Relaxed structures: amorphous Si oxynitride with 7% N

A learned potential made each cell by melting and quenching, and DFT then relaxed it at 0 K.

A cell of the glass, with its volume free (N4O60Si33), relaxed in r2SCAN+rVV10:
97
Lattice="11.1839 0 0 0 11.1839 0 0 0 11.1839" pbc="T T T"
O 6.986 1.061 0.086
Si 1.196 5.617 0.115
N 0.171 7.044 0.233
O 4.347 1.582 0.572
O 2.692 5.868 0.675
Si 3.212 0.433 0.804
O 4.021 10.208 0.817
O 8.962 8.267 0.931
O 0.544 4.504 1.08
O 5.198 5.485 1.237
Si 10.14 4.238 1.292
Si 10.052 7.12 1.354
O 6.43 9.077 1.383
O 9.355 5.645 1.522
Si 3.852 6.227 1.744
O 4.123 7.813 1.844
Si 4.865 9.247 1.806
Si 7.946 9.054 1.949
O 2.418 0.945 2.089
O 8.495 10.567 2.235
O 10.155 3.288 2.592
O 10.458 7.398 2.925
O 3.605 5.614 3.232
O 4.807 9.981 3.235
O 10.421 0.872 3.449
O 8.027 8.257 3.366
Si 8.916 0.266 3.522
Si 2.203 1.055 3.655
O 8.068 1.628 3.679
Si 10.803 2.426 3.822
O 1.248 2.361 3.965
Si 9.296 7.504 4.07
O 1.477 10.873 4.148
O 6.029 6.172 4.205
O 3.694 1.015 4.306
O 7.45 3.922 4.269
Si 4.663 10.906 4.539
Si 4.431 6.072 4.555
O 8.676 6.156 4.709
Si 8.258 2.681 4.905
Si 7.272 5.389 4.902
O 3.848 7.514 4.926
O 8.74 10.596 4.891
O 6.114 0.27 4.952
N 9.95 3.033 5.267
O 9.955 8.321 5.282
O 4.184 9.943 5.746
Si 1.279 10.443 5.686
O 1.768 8.916 5.809
O 4.342 5.11 5.863
Si 9.608 9.74 5.949
Si 3.343 8.587 5.991
O 7.634 1.997 6.24
O 10.959 10.561 6.235
Si 6.431 0.918 6.396
O 6.915 5.063 6.46
O 2.17 0.294 6.561
O 5.084 1.707 6.8
Si 10.751 3.519 6.779
O 0.712 2.402 6.872
O 0.308 5.02 6.927
Si 5.417 5.146 7.109
O 8.849 9.487 7.329
O 3.489 8.056 7.482
O 6.706 10.945 7.481
Si 1.693 1.402 7.626
O 5.426 6.537 7.873
Si 4.542 2.412 8.131
O 4.981 3.971 8.129
O 2.943 2.226 8.229
Si 7.61 9.868 8.278
N 10.133 3.8 8.445
Si 11.157 5.263 8.539
O 6.866 8.535 8.721
O 0.863 0.595 8.755
O 10.76 6.858 8.793
Si 3.249 8.376 9.03
O 2.774 9.924 9.118
O 7.973 2.285 9.203
Si 5.957 7.285 9.216
O 5.236 1.692 9.387
O 1.993 7.515 9.589
O 8.153 10.623 9.599
Si 9.429 2.9 9.718
Si 1.421 10.614 9.715
O 1.065 5.016 9.762
O 4.587 7.985 9.846
Si 0.409 7.803 9.883
O 0.276 9.433 9.877
Si 8.195 0.93 10.165
N 6.715 6.168 10.181
O 9.758 1.39 10.43
Si 5.67 1.954 10.912
O 1.954 0.225 11.002
O 6.096 3.513 11.115
O 9.457 3.797 11.073
Si 6.042 5.099 11.136

A cell of the glass, with its volume free (N4O60Si33), relaxed in r2SCAN+rVV10:
97
Lattice="11.1921 0 0 0 11.1921 0 0 0 11.1921" pbc="T T T"
O 6.236 6.783 0.203
O 1.305 11.139 0.364
O 1.387 4.442 0.561
Si 9.347 11.027 0.627
Si 4.74 6.481 0.781
O 3.815 7.776 0.773
Si 4.9 1.358 0.889
O 4.411 3.078 0.928
O 3.746 0.329 1.116
Si 2.225 8.116 1.118
O 7.798 10.765 1.187
O 1.679 6.753 1.776
Si 2.212 11.111 1.771
O 6.14 1.368 1.906
O 2.264 9.447 2.001
O 10.277 10.931 1.955
Si 1.275 5.16 2.058
O 4.895 5.543 2.116
Si 4.119 4.136 2.396
Si 7.074 0.206 2.566
O 2.615 4.433 2.718
N 11.105 4.898 2.817
O 1.886 0.826 2.96
O 8.727 9.121 3.09
Si 9.557 10.548 3.344
O 8.878 6.334 3.382
O 4.845 3.203 3.452
N 8.412 0.666 3.552
O 6.022 10.601 3.568
O 8.962 3.525 3.742
Si 9.806 4.978 3.741
Si 8.468 7.777 3.979
O 6.87 7.602 4.292
Si 8.508 2.144 4.457
O 10.598 10.226 4.523
O 6.21 5.029 4.568
Si 5.761 3.501 4.751
O 6.948 2.433 4.873
Si 5.344 10.582 5.049
O 4.18 9.45 5.216
O 10.008 5.262 5.346
Si 6.474 6.412 5.306
O 9.181 8.171 5.4
O 4.597 0.788 5.493
O 0.57 8.005 5.573
Si 10.513 9.041 5.633
O 9.343 1.756 5.797
O 4.849 3.341 6.081
O 6.465 10.3 6.23
O 5.332 6.944 6.379
Si 10.822 4.874 6.638
O 7.559 6.182 6.552
Si 3.445 9.15 6.641
Si 4.493 1.876 6.667
O 0.012 3.328 6.67
O 1.05 5.666 6.736
O 0.531 0.864 6.831
Si 1.307 7.249 6.791
O 2.866 7.637 6.771
Si 10.512 1.907 6.904
O 2.158 10.097 6.888
O 10.617 9.764 7.07
O 3.011 2.073 7.374
Si 0.754 10.616 7.498
Si 6.488 6.898 7.566
Si 6.158 9.754 7.743
O 4.543 9.488 7.813
O 5.475 1.523 7.88
O 9.876 5.235 7.93
O 6.935 8.368 8.045
O 0.66 7.743 8.241
O 9.917 1.715 8.402
Si 2.701 3.006 8.619
O 6.084 6.025 8.846
O 6.644 10.738 8.942
O 0.852 10.601 9.098
Si 6.292 1.103 9.192
N 1.322 3.569 9.163
O 7.572 2.046 9.339
O 4.085 3.311 9.392
Si 9.665 5.169 9.505
Si 9.136 2.152 9.731
Si 0.989 7.266 9.729
O 2.158 6.155 9.753
O 9.543 3.685 10.094
O 11.056 5.893 10.126
O 8.407 6.008 10.06
Si 1.323 4.816 10.232
Si 6.827 5.784 10.263
O 5.41 1.333 10.544
O 6.382 4.231 10.632
Si 0.568 10.088 10.605
Si 4.789 3.944 10.688
O 10.116 10.002 10.803
N 1.223 8.474 10.869
O 4.095 5.353 10.969
O 9.384 1.267 11.052

A cell of the glass, with its volume free (N6O61Si35), relaxed in r2SCAN+rVV10:
102
Lattice="11.2929 0 0 0 11.2929 0 0 0 11.2929" pbc="T T T"
Si 3.527 1.327 0.176
O 6.46 9.255 0.428
O 9.065 9.86 0.431
Si 2.045 5.836 0.477
O 2.363 8.856 0.628
O 10.193 5.598 0.71
O 1.394 4.427 0.897
Si 9.729 7.19 0.895
Si 7.821 9.288 1.293
Si 10.415 1.352 1.386
O 8.899 2.003 1.362
O 11.036 7.97 1.503
O 3.545 1.858 1.701
Si 1.334 8.237 1.741
O 2.046 6.756 1.84
N 8.343 7.7 1.783
O 0.142 2.517 1.882
O 10.903 0.101 2.341
Si 0.779 3.943 2.31
O 7.439 10.208 2.553
O 1.337 9.344 2.924
O 11.016 4.83 3.138
Si 3.468 1.354 3.237
O 2.04 4.028 3.316
Si 0.82 10.836 3.301
O 2.061 0.57 3.367
Si 7.982 7.24 3.42
O 4.745 0.427 3.593
O 6.485 6.678 3.645
O 4.524 4.998 3.926
O 8.916 6.035 3.863
Si 7.743 10.087 4.136
O 3.633 2.513 4.37
Si 3.254 4.086 4.36
Si 10.319 5.515 4.409
O 8.238 8.553 4.369
O 8.842 11.209 4.467
Si 5.42 6.104 4.71
O 0.17 10.736 4.774
O 11.107 6.822 4.987
O 3.803 9.853 5.005
O 6.435 10.337 5.036
Si 4.959 10.978 5.014
O 4.585 7.363 5.216
Si 10.151 0.163 5.369
O 10.418 1.752 5.47
O 10.02 4.39 5.536
O 2.122 7.923 5.597
O 2.858 4.753 5.792
Si 3.61 8.477 5.802
O 6.072 5.47 6.086
Si 0.734 7.391 6.203
O 4.797 0.621 6.324
Si 10.601 3.109 6.32
O 0.873 3.427 6.625
O 5.042 3.207 6.813
O 9.851 10.724 6.769
Si 1.809 4.696 7.032
O 0.989 6.085 7.131
O 0.191 8.662 7.063
Si 5.864 4.497 7.349
O 4.015 8.846 7.331
Si 4.616 1.761 7.434
Si 10.122 9.381 7.6
O 9.129 8.042 7.669
O 9.909 2.882 7.757
O 3.081 1.75 8.003
O 7.271 4.103 8.148
N 2.533 4.342 8.55
O 5.653 1.61 8.683
O 3.151 6.862 8.675
Si 3.588 8.406 8.814
N 5.211 5.017 8.941
Si 2.317 2.728 9.086
Si 10.57 3.211 9.195
N 9.664 9.825 9.209
O 0.726 2.448 9.291
O 10.767 4.827 9.319
Si 3.587 5.45 9.346
Si 8.901 8.243 9.289
O 2.496 9.473 9.347
O 6.237 10.49 9.394
Si 6.59 4.276 9.647
O 7.321 8.094 9.556
Si 6.131 0.71 9.944
O 4.77 8.385 9.907
Si 6.189 9.066 10.147
O 9.548 2.865 10.345
N 9.704 7.278 10.413
O 7.561 1.134 10.543
O 3.091 2.549 10.5
Si 10.774 5.94 10.466
O 1.025 6.454 10.65
Si 10.197 10.452 10.697
O 0.373 9.82 10.826
Si 1.96 9.937 10.802
O 3.438 5.574 10.972
O 5.002 0.799 11.096
N 7.084 3.731 11.065
O 2.471 0.117 11.226
O 10.497 0.682 11.178
Si 8.224 2.491 11.208

A cell of the glass, with its volume free (N4O62Si34), relaxed in r2SCAN+rVV10:
100
Lattice="11.4945 0 0 0 11.4945 0 0 0 11.4945" pbc="T T T"
Si 6.076 9.111 0.02
O 6.084 2.523 0.068
O 0.863 8.738 0.163
O 4.567 9.55 0.346
Si 3.6 4.064 0.484
O 8.297 1.125 0.63
O 3.369 2.5 0.742
Si 6.36 4.018 0.73
Si 2.304 1.317 0.871
O 8.607 7.07 0.898
O 10.647 0.204 1.008
O 2.31 4.802 1.132
O 3.145 0.016 1.236
Si 7.052 1.87 1.231
N 4.932 4.581 1.444
O 6.9 8.95 1.412
Si 3.807 10.119 1.658
O 7.415 3.389 1.836
Si 1.155 8.578 1.751
O 1.191 1.581 2.021
Si 7.557 7.604 2.05
O 1.076 7 2.102
O 2.617 9.145 2.12
O 6.299 0.849 2.186
Si 11.164 1.099 2.268
Si 2.156 5.848 2.353
O 10.17 2.379 2.522
O 6.378 6.538 2.469
O 3.606 6.552 2.604
O 0.039 9.317 2.635
Si 4.992 5.715 2.749
O 4.885 10.26 2.865
Si 6.107 11.23 3.324
O 8.289 8.021 3.429
O 11.03 0.212 3.596
O 1.694 4.951 3.601
O 7.515 10.509 3.681
Si 10.237 3.018 4.012
Si 11.28 10.168 3.984
O 10.521 4.648 4.151
O 4.871 5.138 4.289
Si 8.354 9.317 4.408
O 0.314 2.711 4.52
O 5.619 0.531 4.626
Si 0.607 4.33 4.598
O 9.915 9.649 4.675
O 9.025 2.432 4.929
O 1.118 10.121 4.903
O 3.376 11.402 5.83
Si 4.961 5.213 5.919
O 7.677 9.058 5.852
O 1.146 4.712 6.043
Si 4.935 0.275 6.053
Si 1.866 10.887 6.128
O 6.119 4.123 6.259
O 5.235 6.786 6.284
O 0.97 0.68 6.524
Si 9.138 2.13 6.533
O 5.144 1.658 6.85
O 1.917 7.072 6.781
O 5.747 10.6 6.824
O 9.841 0.682 6.946
O 10.522 2.922 7.003
Si 2.092 5.467 7.082
N 3.719 4.866 7.18
Si 6.96 9.593 7.193
Si 11.283 1.452 7.306
O 7.717 2.348 7.269
Si 6.162 2.84 7.261
O 2.001 9.764 7.277
Si 5.136 7.305 7.842
Si 2.18 8.279 7.854
O 6.317 8.373 8.023
O 8.036 10.207 8.231
O 3.734 8.011 8.281
O 1.462 5.176 8.523
O 5.562 3.343 8.687
O 0.423 1.651 8.757
Si 4.527 4.601 8.806
N 5.533 6.002 8.884
O 1.113 8.217 9.075
O 8.198 6.622 9.765
Si 8.254 10.194 9.83
Si 1.853 4.933 10.057
Si 6.643 6.322 10.126
O 9.263 11.419 10.116
N 3.514 4.449 10.235
Si 0.441 2.208 10.257
O 0.883 3.731 10.518
Si 0.676 7.61 10.506
O 9.02 8.949 10.506
O 10.672 7 10.599
O 6.791 10.224 10.567
O 10.423 2.144 10.833
O 1.646 6.358 10.785
Si 9.135 7.383 10.856
O 6.046 7.627 10.885
O 1.481 1.195 10.978
O 6.804 5.042 11.097
Si 9.663 0.832 11.374

A cell of the glass, with its volume free (N4O60Si33), relaxed in r2SCAN+rVV10:
97
Lattice="11.0957 0 0 0 11.0957 0 0 0 11.0957" pbc="T T T"
O 8.613 9.021 0.028
O 2.572 4.164 0.406
O 7.475 0.186 0.484
Si 8.194 3.89 0.584
Si 7.188 9.661 0.658
O 6.808 4.657 0.934
Si 1.491 5.255 0.908
O 10.342 7.455 1.123
Si 3.924 6.658 1.173
O 2.315 6.595 1.314
O 4.414 8.117 1.608
O 8.836 3.356 1.957
O 0.604 4.769 2.162
O 4.62 5.638 2.214
Si 5.926 4.719 2.291
N 6.872 8.958 2.283
O 5.4 3.237 2.631
Si 10.564 7.98 2.649
O 10.935 9.572 2.576
O 9.965 1.103 2.652
Si 5.214 8.697 2.881
Si 8.784 2.161 3.043
O 7.271 1.575 3.252
O 4.78 10.186 3.261
O 0.545 7.079 3.433
O 9.136 7.8 3.397
Si 10.276 10.808 3.432
O 6.827 5.306 3.519
Si 0.577 5.458 3.636
Si 8.002 8.938 3.587
O 8.769 10.337 3.762
Si 5.955 2.338 3.855
O 4.817 7.791 4.203
O 2.6 11.011 4.283
O 4.798 1.387 4.363
O 1.899 4.975 4.429
O 9.083 2.806 4.47
O 10.357 5.072 4.46
Si 4.189 11.024 4.497
O 0.057 11.021 4.756
O 6.245 3.33 5.111
Si 6.642 4.902 5.096
O 7.324 8.738 5.063
Si 9.421 4.099 5.34
Si 1.502 10.762 5.436
Si 4.506 7.139 5.687
O 8.11 4.969 5.794
O 5.474 5.817 5.758
O 1.639 9.228 5.947
Si 2.305 5.187 5.988
O 4.583 10.481 5.97
N 2.841 6.808 6.176
O 3.252 3.939 6.457
Si 7.878 9.178 6.527
O 1.825 0.693 6.612
O 10.178 3.431 6.582
O 8.913 10.431 6.596
O 4.917 8.102 6.903
O 1.02 5.095 6.959
Si 1.733 7.975 6.965
O 0.137 7.468 7.107
O 8.603 7.857 7.207
Si 5.12 9.658 7.245
O 6.712 9.762 7.451
Si 0.18 3.897 7.649
O 10.622 0.934 7.715
Si 2.971 3.31 7.948
Si 10.006 7.966 7.993
Si 9.544 10.922 8.026
Si 1.134 1.022 8.077
N 1.348 2.766 8.158
O 3.979 2.108 8.378
O 2.019 8.451 8.485
O 10.112 9.467 8.58
O 4.497 10.111 8.632
O 10.317 4.638 8.743
O 3.248 4.58 8.939
O 8.615 0.375 9.212
N 1.572 0.046 9.288
O 6.318 1.422 9.379
O 9.926 7.178 9.573
Si 1.742 9.586 9.708
Si 4.806 1.836 9.76
Si 10.254 5.525 10.044
Si 7.65 1.137 10.243
Si 4.441 10.117 10.258
Si 3.781 4.511 10.456
O 4.802 3.254 10.574
O 0.446 9.025 10.629
O 4.317 0.596 10.686
O 8.149 2.614 10.693
O 0.585 5.608 10.72
O 3.091 9.321 10.655
O 4.335 6.01 10.819
Si 10.11 8.392 10.915
O 5.837 9.449 10.852
O 9.084 5.063 11.006

A cell of the glass, with its volume free (N6O61Si35), relaxed in r2SCAN+rVV10:
102
Lattice="11.371 0 0 0 11.371 0 0 0 11.371" pbc="T T T"
Si 8.16 1.196 0.012
O 9.729 1.59 0.1
O 5.571 11.14 0.302
Si 6.739 3.944 0.41
N 1.141 1.566 0.524
O 8.911 7.33 0.524
O 7.247 2.412 0.581
O 8.019 4.892 0.584
N 11.155 10.565 0.644
O 4.899 6.572 0.757
O 8.017 11.125 0.801
O 6.294 8.765 0.889
O 3.379 2.964 0.963
O 1.733 6.379 0.961
Si 6.654 10.306 1.214
Si 8.407 6.137 1.52
O 5.685 4.233 1.59
Si 5.797 7.472 1.745
Si 1.413 1.091 2.073
Si 4.264 3.726 2.116
O 7.101 6.709 2.296
Si 10.857 10.648 2.334
Si 1.939 5.763 2.488
O 3.374 4.991 2.625
O 9.407 5.526 2.606
O 2.801 0.761 2.714
O 0.052 0.782 2.807
O 6.775 10.26 2.843
O 10.984 7.479 2.919
O 9.373 10.681 2.923
O 4.882 7.808 3.039
O 0.61 9.765 3.127
O 4.75 2.672 3.222
N 0.724 5.077 3.3
O 2.272 7.533 3.354
O 7.288 1.252 3.518
Si 10.693 5.926 3.492
Si 7.949 11.108 3.618
Si 0.749 8.279 3.7
O 3.372 9.842 3.751
Si 3.69 8.289 3.971
Si 3.394 0.043 4.11
Si 5.825 1.801 4.07
O 4.916 0.485 4.362
O 10.199 6.219 5.042
O 8.247 10.742 5.149
O 2.359 0.45 5.23
O 6.168 2.713 5.344
O 0.589 8.164 5.297
O 3.863 7.996 5.546
Si 10.655 7.44 6.009
O 9.508 8.577 6.13
Si 8.904 10.043 6.478
O 5.027 10.149 6.577
Si 1.917 0.607 6.8
Si 6.791 2.476 6.806
O 8.339 3.012 6.847
Si 4.462 8.652 6.927
O 6.592 0.901 7.143
N 0.583 1.454 7.145
O 5.806 7.858 7.344
O 9.966 10.935 7.262
O 7.596 9.852 7.397
O 1.772 10.407 7.363
O 3.314 1.2 7.519
O 11.092 6.886 7.454
Si 6.256 10.736 7.486
O 5.965 3.369 7.88
Si 10.819 0.733 8.066
O 10.427 4.404 8.127
Si 9.251 3.277 8.194
O 6.987 5.77 8.221
O 3.412 8.676 8.173
O 9.791 1.86 8.657
Si 10.841 5.873 8.69
Si 6.445 7.223 8.677
Si 2.353 9.79 8.737
Si 6.706 4.346 8.939
O 5.745 10.507 9.021
Si 3.41 1.182 9.121
O 8.152 3.713 9.331
O 9.589 6.343 9.578
O 5.165 7.026 9.632
O 7.596 7.978 9.551
O 2.987 11.037 9.603
N 11.211 0.036 9.659
O 0.774 6.033 9.666
O 4.871 1.465 9.767
O 2.528 2.37 9.781
O 1.259 9.113 9.773
O 7.424 0.834 9.984
Si 5.89 0.284 10.145
O 10.014 8.89 10.114
Si 9.003 7.648 10.301
N 5.859 4.529 10.412
O 3.249 5.455 10.413
Si 11.281 9.844 10.372
Si 4.786 5.872 10.67
Si 1.711 5.587 10.894
Si 11.098 0.756 11.19
Si 2.152 2.796 11.27
O 1.212 4.092 11.269
